Relaxed surfaces of Mn2WF7 (C2)

Miller indices refer to the conventional cell with roughly a = 18.6 Å, b = 5.0 Å, c = 5.9 Å, beta = 91.8°. A slab's termination, or an adsorbate's site, needn't be the most stable one. Unless it was free, the lattice is the bulk crystal's, which may come from another functional.

A (100) slab (56 F, 16 Mn and 8 W atoms), relaxed in r2SCAN+U:
80
Lattice="5.926 0 0 0 9.8726 0 0 0 33.2624" pbc="T T F"
F 1.358 3.836 8.035
F 4.778 8.702 7.971
F 4.814 1.484 8.451
F 1.884 1.292 8.593
F 4.459 5.986 8.568
F 1.5 6.52 8.725
Mn 3.44 0.099 9.055
Mn 2.818 4.967 9.078
W 0.4 2.535 9.305
W 5.708 7.456 9.294
F 4.646 3.575 10.092
F 1.106 8.88 10.059
F 4.045 8.339 10.301
F 1.802 3.619 10.451
F 2.968 0.916 11.087
F 5.783 1.403 11.052
F 3.005 5.802 11.176
F 0.062 6.408 11.176
Mn 4.074 2.525 11.895
Mn 1.293 9.791 11.905
Mn 1.337 4.924 12.079
Mn 4.123 7.299 12.127
F 5.363 4.06 12.772
F 2.344 8.195 12.799
F 5.341 8.965 12.777
F 2.458 3.364 12.929
F 1.162 0.821 13.841
F 4.152 1.523 13.814
F 1.112 5.807 13.968
F 4.076 6.41 14.009
W 5.317 9.863 14.707
W 5.305 4.838 14.756
Mn 2.367 2.374 14.888
Mn 2.288 7.425 14.913
F 0.534 3.252 15.237
F 3.562 9.006 15.25
F 0.481 8.276 15.33
F 3.613 3.939 15.39
F 5.491 0.744 16.646
F 2.528 1.456 16.645
F 5.49 5.651 16.645
F 2.527 6.482 16.645
F 1.442 3.939 17.901
F 4.575 8.277 17.961
F 1.494 9.007 18.042
F 4.521 3.252 18.054
Mn 2.688 2.374 18.403
Mn 2.767 7.425 18.377
W 5.677 4.838 18.534
W 5.664 9.863 18.584
F 3.944 5.807 19.323
F 0.98 6.41 19.282
F 3.893 0.821 19.45
F 0.904 1.523 19.477
F 2.598 3.364 20.362
F 5.619 4.061 20.519
F 2.711 8.195 20.492
F 5.641 8.966 20.514
Mn 3.718 4.924 21.212
Mn 0.932 7.3 21.163
Mn 0.982 2.526 21.396
Mn 3.763 9.792 21.386
F 2.051 5.803 22.115
F 4.993 6.408 22.115
F 2.087 0.917 22.204
F 5.198 1.403 22.239
F 3.254 3.62 22.84
F 1.011 8.339 22.99
F 0.41 3.575 23.199
F 3.95 8.88 23.233
W 4.656 2.536 23.986
W 5.274 7.456 23.997
Mn 1.616 0.099 24.235
Mn 2.238 4.967 24.213
F 3.556 6.521 24.567
F 3.172 1.293 24.698
F 0.597 5.986 24.723
F 0.241 1.484 24.84
F 3.697 3.836 25.256
F 0.278 8.702 25.32

A (100) slab (28 F, 8 Mn and 4 W atoms), relaxed in r2SCAN+U with the first 18 atoms held:
40
Lattice="4.9363 0 0 0 5.926 0 0 0 32.0937" pbc="T T F"
F 0.88 2.094 12.761
F 1.715 5.057 12.761
F 3.304 1.072 14.146
F 4.081 4.129 14.15
Mn 4.921 2.295 14.523
W 2.469 5.232 14.682
F 0.87 0.468 15.452
F 1.622 3.437 15.463
F 4.115 2.248 16.631
F 3.252 5.205 16.663
Mn 4.931 0.475 17.376
Mn 2.462 3.277 17.408
F 0.784 4.473 18.12
F 1.647 1.504 18.152
F 4.09 0.316 19.321
F 3.338 3.284 19.332
W 0.001 4.446 20.101
Mn 2.453 1.458 20.261
F 1.52 2.615 7.386
F 0.942 5.553 7.535
Mn 2.346 0.965 8.165
Mn 0.105 3.832 8.186
F 4.041 2.045 8.783
F 3.323 4.971 8.876
F 1.643 0.796 10.141
F 0.892 3.72 10.129
W 2.498 4.903 10.85
Mn 4.916 1.917 10.994
F 4.108 0.079 11.373
F 3.314 3.128 11.374
F 0.856 2.695 20.638
F 1.588 5.575 20.656
F 3.396 1.783 21.966
F 4.196 4.585 22.037
F 1.51 4.31 23.351
F 1.002 1.353 23.655
Mn 2.678 2.615 23.662
W 4.876 5.58 23.745
F 3.969 3.933 24.546
F 3.567 0.921 24.607

A (111) slab (42 F, 12 Mn and 6 W atoms), relaxed in r2SCAN+U with the first 22 atoms held:
60
Lattice="7.7126 0 0 1.2457 9.5131 0 0 0 26.5024" pbc="T T F"
F 2.586 2.339 11.167
F 5.323 3.745 11.693
F 5.175 9.13 11.748
F 6.824 0.848 12.264
F 6.746 6.134 12.388
W 0.924 5.501 12.741
Mn 4.772 5.663 12.749
F 1.542 7.478 12.725
F 8.156 3.431 12.89
F 2.846 4.627 13.047
Mn 6.163 2.617 13.238
Mn 2.431 2.563 13.33
F 1.865 0.537 13.541
F 4.315 1.722 13.655
Mn 5.081 9.034 13.805
W 8.907 9.19 13.838
F 4.353 7.191 13.946
F 7.028 8.55 14.234
F 5.608 4.336 14.336
F 0.74 5.575 14.755
F 7.139 1.471 14.86
F 2.164 2.878 15.385
F 5.727 6.353 7.597
F 7.718 4.279 8.39
F 2.211 6.323 8.488
F 2.347 1.817 8.631
Mn 7.725 6.34 8.652
F 3.943 4.21 9.13
W 4.256 6.313 9.08
F 4.701 8.351 9.094
F 7.726 8.247 9.245
Mn 1.709 3.57 9.469
Mn 5.934 3.571 9.694
F 5.114 1.451 9.808
F 6.081 5.705 9.931
W 3.144 0.609 10.12
F 7.585 2.379 10.066
Mn 7.005 0.384 10.179
F 2.5 9.407 10.46
F 1.033 5.127 10.673
F 3.617 6.231 11.041
F 2.067 8.252 15.39
F 6.082 6.813 15.891
F 3.733 0.164 15.954
F 3.619 5.472 16.108
W 5.536 4.91 16.411
Mn 1.662 4.795 16.484
F 7.353 3.827 16.736
F 5.019 2.831 16.822
Mn 6.815 1.76 16.892
Mn 2.885 1.793 17.128
F 7.43 9.169 17.175
F 0.853 0.855 17.416
Mn 1.663 8.205 17.363
W 5.493 8.175 17.351
F 0.955 6.386 17.574
F 3.574 7.733 17.787
F 2.293 3.486 17.954
F 5.642 6.157 18.14
F 3.777 0.365 18.424

A (110) slab (42 F, 12 Mn and 6 W atoms, net moment 0.5 μB), relaxed in r2SCAN+U with the first 24 atoms held:
60
Lattice="5.926 0 0 -0.4347 9.5844 0 0 0 29.0277" pbc="T T F"
Mn 2.729 8.748 11.707
F 1.185 4.014 12.14
F 2.528 6.816 12.118
Mn 1.344 1.918 12.451
F 0.903 9.418 12.801
F 5.491 6.6 12.925
W 5.316 4.55 13.159
F 5.342 2.434 13.406
F 3.871 9.235 13.531
F 3.55 4.853 14.104
W -0.259 8.262 14.149
F 2.374 2.243 14.248
Mn 4.147 1.313 14.844
F 1.506 7.53 14.818
F 0.493 4.649 14.853
F 0.149 0.39 15.415
Mn 2.327 4.073 15.569
F 4.564 7.333 15.569
F 3.118 0.138 16.241
F 4.154 2.947 16.185
Mn 2.729 7.477 16.476
F 1.185 2.743 16.91
F 2.528 5.544 16.888
Mn 1.344 0.647 17.221
F 0.893 5.039 7.289
F 1.154 1.243 7.915
Mn 1.075 3.196 8.07
F 5.444 7.88 8.115
W 5.179 5.856 8.355
F 5.031 3.749 8.592
F 4.387 1.009 8.765
F 3.437 6.274 9.258
W -0.255 9.578 9.332
F 2.397 3.521 9.536
F 0.544 5.593 9.874
F 1.48 8.732 10.022
Mn 4.133 2.511 10.143
F 0.244 1.742 10.554
F 4.587 8.626 10.764
Mn 2.356 5.341 10.85
F 4.167 4.239 11.377
F 3.111 1.366 11.488
F 0.805 8.117 17.437
F 5.482 5.302 17.655
W 5.33 3.245 17.959
F 5.344 1.159 18.146
F 3.789 7.934 18.278
W -0.313 7.01 18.818
F 2.407 0.957 18.95
F 3.564 3.658 18.858
F 1.446 6.21 19.404
F 0.568 3.275 19.621
Mn 4.122 0.014 19.835
F -0.317 8.686 19.94
F 4.655 5.981 20.25
Mn 2.427 2.778 20.325
F 3.909 1.623 21.015
Mn 2.746 6.205 20.957
F 2.896 8.153 21.054
F 2.435 4.386 21.583

A (11-1) slab (42 F, 12 Mn and 6 W atoms), relaxed in r2SCAN+U with the first 23 atoms held:
60
Lattice="7.7126 0 0 -1.9137 9.4015 0 0 0 26.3957" pbc="T T F"
F 0.444 6.624 11.106
F 6.824 4.003 11.545
F 3.93 2.668 11.553
Mn 6.163 6.013 11.745
Mn 2.431 5.999 11.852
F 0.74 9.328 11.979
F 5.608 8.024 12.081
F 4.315 5.353 12.481
F 1.865 4.218 12.841
F 0.296 1.532 13.101
F 5.5 0.164 13.319
Mn 3.835 3.387 13.483
W -0.052 3.544 13.452
F 2.164 7.096 13.618
F -0.573 5.596 13.687
Mn 1.612 9.274 13.836
W 5.477 9.122 13.892
F 5.782 3.111 14.068
F 3.107 1.748 14.337
F -0.313 8.439 14.517
F 4.997 7.277 14.842
F 0.77 3.321 15.29
F 3.664 4.656 15.281
F 3.262 5.29 7.286
F 4.884 7.524 7.878
F 1.69 3.218 8.113
Mn 1.42 5.273 8.095
Mn 5.061 5.53 8.127
F -0.654 4.697 8.414
F 1.065 7.226 8.438
F 4.809 3.517 9.098
F 3.331 0.879 9.332
F 6.227 1.013 9.629
F -0.975 8.914 9.638
Mn 6.832 2.896 9.676
Mn 4.757 8.449 9.699
W 2.885 2.851 9.781
F 2.384 4.896 10.04
F 5.132 6.271 10.048
W 0.919 8.437 10.141
F 0.987 2.455 10.444
F 2.878 7.78 10.668
Mn 3.009 6.669 15.59
F 7.294 0.639 15.717
Mn -0.78 6.632 15.654
F 2.61 8.64 16.167
F 4.612 2.196 16.255
F 1.117 5.922 16.257
F 6.377 4.731 16.62
Mn 0.632 3.999 17.163
W 4.415 4.057 17.153
F -0.893 7.866 17.225
F 3.999 6.054 17.374
Mn 0.688 0.427 17.47
F 2.739 0.862 17.52
W 4.784 0.739 17.612
F 2.528 3.736 17.802
F 0.113 2.285 18.024
F 4.506 9.306 18.335
F 4.964 2.604 18.627
